Relaxed point defects in TaSb3Zn8Ga4N16 (P-4)

Each is one defect in a periodic cell, named by the atoms that it adds and removes. Nearby atoms may have rearranged, and its site needn't be the most stable one. Unless it was free, the lattice is the bulk crystal's, which may come from another functional.

One N vacancy (Ga16N63Sb12Ta4Zn32, charge +3), loosely relaxed in r2SCAN:
127
Lattice="6.5713 6.5713 -9.1785 6.5713 -6.5713 -9.1785 -6.5713 6.5713 -9.1785" pbc="T T T"
N 6.609 4.911 -24.121
Sb 6.549 3.311 -22.928
Zn 6.554 6.57 -22.942
N 8.184 3.237 -21.782
N 4.926 3.326 -21.768
N 4.882 6.517 -21.771
Ga 4.935 4.924 -20.669
Ga 8.21 1.649 -20.644
Zn 8.195 4.94 -20.647
N 6.642 1.584 -19.503
N 3.228 1.676 -19.529
N 9.809 1.664 -19.541
N 3.29 4.917 -19.524
N 6.485 4.992 -19.5
N 3.172 8.231 -19.492
Zn 3.598 6.585 -18.545
Zn 3.283 0.01 -18.351
Sb 3.308 3.28 -18.366
Zn 6.578 3.279 -18.372
Sb 9.84 3.278 -18.369
Ta 0.103 6.536 -18.361
N 1.571 -0.055 -17.227
N 8.149 -0.073 -17.222
N 4.976 0.081 -17.221
N 11.551 0.077 -17.229
N 4.9 3.245 -17.186
N 8.232 3.337 -17.191
N 1.637 3.399 -17.231
N 5.031 6.642 -17.213
N 1.644 9.919 -17.205
Ga 1.626 -1.6 -16.059
Zn 4.935 -1.614 -16.085
Zn 1.606 1.596 -16.062
Ga 4.922 1.642 -16.07
Zn 8.197 1.625 -16.089
Ga 11.471 1.639 -16.077
Zn 4.986 4.938 -16.083
Zn 1.677 8.5 -15.86
Ga 1.682 4.628 -15.818
N 6.622 -1.666 -14.954
N 3.227 -1.615 -14.954
N 3.312 1.637 -14.955
N 3.36 8.174 -14.952
N 9.806 -1.625 -14.95
N 9.893 1.627 -14.945
N -0.077 1.67 -14.943
N 6.505 1.668 -14.948
N 0.048 4.893 -14.915
N 6.649 4.908 -14.939
N 3.288 4.964 -14.932
N -0.046 8.232 -14.947
Zn 3.293 -3.255 -13.752
Sb 3.27 0.007 -13.778
Zn 6.559 -0.002 -13.801
Sb 9.846 -0.001 -13.791
Sb 6.568 3.282 -13.78
Zn 9.831 3.283 -13.773
Sb -3.276 6.569 -13.771
Sb -0.041 3.243 -13.717
Zn 3.3 3.251 -13.72
Zn -0.002 6.577 -13.741
Sb 3.296 6.582 -13.731
N 8.182 -3.334 -12.602
N 4.956 -3.239 -12.603
N 4.898 -0.053 -12.615
N 1.654 0.062 -12.604
N 8.226 0.052 -12.616
N 1.608 3.237 -12.593
N 8.17 3.23 -12.58
N -1.66 3.324 -12.564
N 4.959 3.328 -12.585
N -1.663 6.508 -12.596
N 4.923 6.513 -12.6
N 1.665 6.631 -12.6
Zn 4.946 -4.932 -11.463
Ga 4.891 -1.641 -11.504
Zn 8.19 -1.637 -11.523
Zn -1.625 1.624 -11.459
Ga 1.649 1.64 -11.465
Zn 4.918 1.621 -11.474
Ga 8.193 1.626 -11.508
Ga -1.653 4.934 -11.457
Zn 1.616 4.939 -11.451
Ga 4.924 4.924 -11.467
Zn 8.187 4.942 -11.471
Zn -1.624 8.194 -11.458
N 3.336 -1.666 -10.355
N 3.329 4.907 -10.36
N 6.647 -4.972 -10.323
N 6.47 -1.522 -10.322
N 6.64 1.509 -10.276
N 0.072 1.575 -10.317
N 3.245 1.66 -10.344
N -3.255 4.913 -10.349
N -0.084 4.989 -10.321
N 6.494 4.982 -10.322
Zn 6.515 -3.295 -9.203
Ta 0.063 -0.006 -9.18
Zn 3.318 -0.009 -9.198
Sb -3.282 3.315 -9.171
Zn 0.006 3.294 -9.192
Sb 3.272 3.294 -9.186
Zn 6.535 3.295 -9.193
Ta -0.005 6.573 -9.181
Zn 3.268 6.572 -9.186
Ta 6.553 6.576 -9.194
N 5.12 0.06 -8.094
N 4.892 -3.338 -8.02
N 1.64 -0.08 -8.039
N -1.67 3.234 -8.014
N 4.899 3.234 -8.023
N 1.662 3.334 -8.012
Ga 1.669 -1.653 -6.886
Zn 4.933 -1.657 -6.914
Zn 1.655 1.63 -6.906
Ga -1.611 1.653 -6.898
Ga 4.937 1.658 -6.915
Ga 1.643 4.929 -6.898
Zn 4.919 4.949 -6.914
N 3.263 -1.623 -5.766
N 3.362 1.605 -5.785
N -0.044 1.661 -5.769
Zn 0.019 0.001 -4.597
Sb 0 3.289 -4.61
Zn 3.274 3.279 -4.618
N 1.676 0.062 -3.423
Ga 1.641 1.648 -2.302

One N vacancy (Ga16N63Sb12Ta4Zn32, charge +1), loosely relaxed in r2SCAN:
127
Lattice="6.5713 6.5713 -9.1785 6.5713 -6.5713 -9.1785 -6.5713 6.5713 -9.1785" pbc="T T T"
N 6.626 4.907 -24.116
Sb 6.566 3.294 -22.941
N 8.188 3.236 -21.774
N 4.944 3.328 -21.771
N 4.899 6.513 -21.774
Ga 4.928 4.925 -20.654
Ga 1.642 1.645 -20.646
Zn 4.944 1.632 -20.631
Ga 8.215 1.646 -20.646
Zn 8.196 4.939 -20.645
N 6.647 1.58 -19.497
N 3.232 1.669 -19.522
N 9.809 1.66 -19.53
N 3.315 4.909 -19.518
N 6.491 4.992 -19.497
N 3.224 8.224 -19.508
Zn 6.568 3.282 -18.366
Sb 9.847 3.277 -18.361
Zn 3.364 6.566 -18.397
Zn 3.282 0 -18.348
Sb 3.282 3.28 -18.347
Ta 0.056 6.536 -18.318
N 1.575 -0.074 -17.215
N 8.153 -0.079 -17.216
N 4.984 0.075 -17.219
N 11.557 0.074 -17.215
N 4.903 3.239 -17.187
N 8.233 3.333 -17.189
N 1.659 3.381 -17.186
N 4.987 6.646 -17.218
N 1.667 9.891 -17.183
Ga 1.646 -1.637 -16.057
Zn 4.937 -1.623 -16.08
Zn 11.503 -1.624 -16.077
Zn 1.63 1.646 -16.076
Ga 4.925 1.643 -16.068
Zn 8.204 1.623 -16.082
Ga 11.49 1.642 -16.063
Zn 4.941 4.941 -16.074
Ga 8.22 4.921 -16.066
Ga 1.637 5.035 -16.121
Zn 1.65 8.246 -16.016
N 0.054 4.933 -14.957
N 3.222 4.977 -14.968
N 6.627 -1.671 -14.942
N 3.241 -1.618 -14.939
N 9.808 -1.625 -14.94
N 3.331 1.624 -14.947
N 9.899 1.619 -14.94
N -0.061 1.674 -14.942
N 6.513 1.662 -14.943
N 6.631 4.902 -14.938
N -0.054 8.23 -14.945
N 3.335 8.186 -14.942
Zn 3.287 -3.276 -13.762
Zn 0 0.01 -13.77
Sb 3.287 0.007 -13.769
Zn 6.568 -0.004 -13.784
Sb 9.856 -0.002 -13.773
Sb 0.01 3.301 -13.782
Zn 3.278 3.296 -13.791
Sb 6.569 3.279 -13.772
Zn 9.855 3.279 -13.765
Sb -3.285 6.565 -13.766
Zn -0.007 6.57 -13.756
Sb 3.287 6.569 -13.757
Zn 6.575 6.565 -13.768
N 8.186 -3.335 -12.592
N 4.958 -3.24 -12.59
N 4.91 -0.057 -12.595
N 1.668 0.061 -12.598
N 8.233 0.055 -12.602
N 1.623 3.243 -12.6
N 8.18 3.227 -12.583
N -1.613 3.335 -12.599
N 4.95 3.327 -12.595
N -1.671 6.513 -12.591
N 4.909 6.508 -12.596
N 1.664 6.632 -12.597
Ga 4.917 -1.646 -11.478
Zn 8.195 -1.633 -11.484
Zn -1.615 1.638 -11.47
Zn 4.943 1.629 -11.457
Ga 8.214 1.632 -11.477
Ga 1.649 1.65 -11.476
Ga -1.644 4.922 -11.469
Zn 1.622 4.937 -11.461
Ga 4.925 4.918 -11.468
Zn 8.19 4.933 -11.46
N 3.331 4.905 -10.351
N 6.647 -4.984 -10.31
N 3.337 -1.671 -10.35
N 6.491 -1.546 -10.299
N 6.671 1.528 -10.259
N 0.08 1.576 -10.319
N 3.244 1.663 -10.344
N -3.243 4.9 -10.349
N -0.078 4.987 -10.318
N 6.493 4.974 -10.312
Zn 6.555 -3.297 -9.164
Ta 0.014 -0.002 -9.179
Zn 3.292 -0.009 -9.192
Sb -3.28 3.291 -9.173
Zn 0.003 3.286 -9.188
Sb 3.278 3.288 -9.181
Zn 6.557 3.283 -9.169
Ta -0.001 6.569 -9.18
Zn 3.282 6.568 -9.173
Ta 6.566 6.567 -9.179
N 5.05 0.068 -8.066
N 4.892 -3.34 -8.01
N 1.601 -0.08 -8.042
N -1.665 3.232 -8.007
N 4.897 3.233 -8.008
N 1.664 3.331 -8.007
Zn 4.927 -1.646 -6.901
Ga -1.641 1.646 -6.885
Zn 1.637 1.622 -6.902
Ga 4.925 1.652 -6.894
Ga 1.646 4.925 -6.889
N 3.24 -1.624 -5.763
N 3.339 1.607 -5.772
N -0.056 1.658 -5.76
Sb 0 3.283 -4.595
Zn 3.28 3.278 -4.6
N 1.668 0.057 -3.416
Zn -1.625 1.631 -2.28

One N vacancy (Ga16N63Sb12Ta4Zn32, charge +2, atomic moments summing to 0.6 μB), loosely relaxed in r2SCAN:
127
Lattice="6.5713 6.5713 -9.1785 6.5713 -6.5713 -9.1785 -6.5713 6.5713 -9.1785" pbc="T T T"
N 6.618 4.912 -24.122
Sb 6.556 3.309 -22.934
Zn 6.564 6.577 -22.945
N 8.186 3.238 -21.78
N 4.935 3.328 -21.772
N 4.892 6.515 -21.775
Ga 4.933 4.924 -20.664
Ga 8.213 1.649 -20.647
Zn 8.198 4.941 -20.646
N 6.644 1.583 -19.502
N 3.231 1.671 -19.531
N 9.809 1.662 -19.538
N 3.307 4.908 -19.526
N 6.489 4.992 -19.5
N 3.208 8.236 -19.509
Zn 3.512 6.579 -18.499
Zn 3.283 0.005 -18.354
Sb 3.3 3.276 -18.362
Zn 6.574 3.28 -18.371
Sb 9.844 3.278 -18.367
Ta 0.068 6.534 -18.337
N 1.575 -0.062 -17.224
N 8.151 -0.076 -17.221
N 4.98 0.078 -17.222
N 11.553 0.077 -17.224
N 4.903 3.241 -17.188
N 8.233 3.334 -17.192
N 1.651 3.366 -17.214
N 5.011 6.643 -17.213
N 1.657 9.916 -17.201
Ga 1.638 -1.614 -16.061
Zn 4.936 -1.617 -16.083
Zn 11.496 -1.621 -16.087
Zn 1.622 1.614 -16.065
Ga 4.925 1.641 -16.069
Zn 8.201 1.624 -16.086
Ga 11.483 1.641 -16.071
Zn 4.963 4.937 -16.077
Ga 1.649 4.806 -15.961
Zn 1.662 8.417 -15.918
N 3.325 1.628 -14.951
N 6.624 -1.668 -14.949
N 3.234 -1.615 -14.947
N 9.807 -1.624 -14.946
N 9.897 1.622 -14.944
N -0.066 1.671 -14.945
N 6.51 1.665 -14.946
N 0.039 4.912 -14.931
N 6.638 4.903 -14.939
N 3.253 4.967 -14.947
N -0.054 8.236 -14.945
N 3.348 8.182 -14.945
Zn 3.293 -3.261 -13.754
Sb 3.283 0.006 -13.771
Zn 6.565 -0.003 -13.791
Sb 9.85 -0.002 -13.782
Zn 3.292 3.266 -13.751
Sb 6.57 3.279 -13.775
Zn 9.84 3.28 -13.771
Sb -0.013 3.267 -13.75
Zn -0.008 6.577 -13.749
Sb 3.29 6.576 -13.744
N 8.184 -3.333 -12.598
N 4.958 -3.24 -12.597
N 4.907 -0.057 -12.602
N 1.663 0.062 -12.603
N 8.231 0.055 -12.607
N 1.617 3.241 -12.597
N 8.176 3.227 -12.582
N -1.635 3.331 -12.587
N 4.956 3.326 -12.59
N -1.669 6.511 -12.596
N 4.915 6.509 -12.602
N 1.662 6.632 -12.601
Ga 4.91 -1.645 -11.487
Zn 8.191 -1.634 -11.501
Zn -1.614 1.634 -11.471
Ga 1.651 1.645 -11.471
Zn 4.937 1.624 -11.461
Ga 8.205 1.63 -11.488
Ga -1.647 4.928 -11.467
Zn 1.619 4.938 -11.457
Ga 4.925 4.921 -11.469
Zn 8.188 4.938 -11.468
Zn -1.625 8.198 -11.459
N 3.338 -1.668 -10.354
N -3.248 4.908 -10.354
N 3.33 4.906 -10.357
N 6.646 -4.981 -10.321
N 6.485 -1.541 -10.307
N 6.661 1.521 -10.263
N 0.078 1.576 -10.319
N 3.246 1.663 -10.346
N -0.081 4.988 -10.322
N 6.493 4.98 -10.319
Zn 6.535 -3.299 -9.19
Ta 0.04 -0.004 -9.181
Zn 3.305 -0.008 -9.196
Sb -3.278 3.306 -9.176
Zn 0.006 3.291 -9.192
Sb 3.275 3.292 -9.185
Zn 6.545 3.291 -9.186
Ta -0.003 6.571 -9.182
Zn 3.274 6.57 -9.182
Ta 6.56 6.571 -9.188
N 5.074 0.065 -8.074
N 4.893 -3.34 -8.017
N 1.62 -0.08 -8.042
N -1.667 3.235 -8.012
N 4.898 3.235 -8.017
N 1.663 3.333 -8.011
Ga 1.655 -1.652 -6.889
Zn 4.921 -1.653 -6.909
Zn 1.645 1.627 -6.906
Ga -1.628 1.651 -6.892
Ga 4.926 1.658 -6.904
Ga 1.644 4.927 -6.894
N 3.245 -1.624 -5.765
N 3.347 1.607 -5.778
N -0.052 1.661 -5.766
Zn 0.011 -0.002 -4.597
Sb 3.288 -0.004 -4.591
Sb 0.001 3.286 -4.602
Zn 3.275 3.28 -4.61
N 1.67 0.06 -3.422
Zn -1.625 1.633 -2.285
Ga 1.641 1.647 -2.298
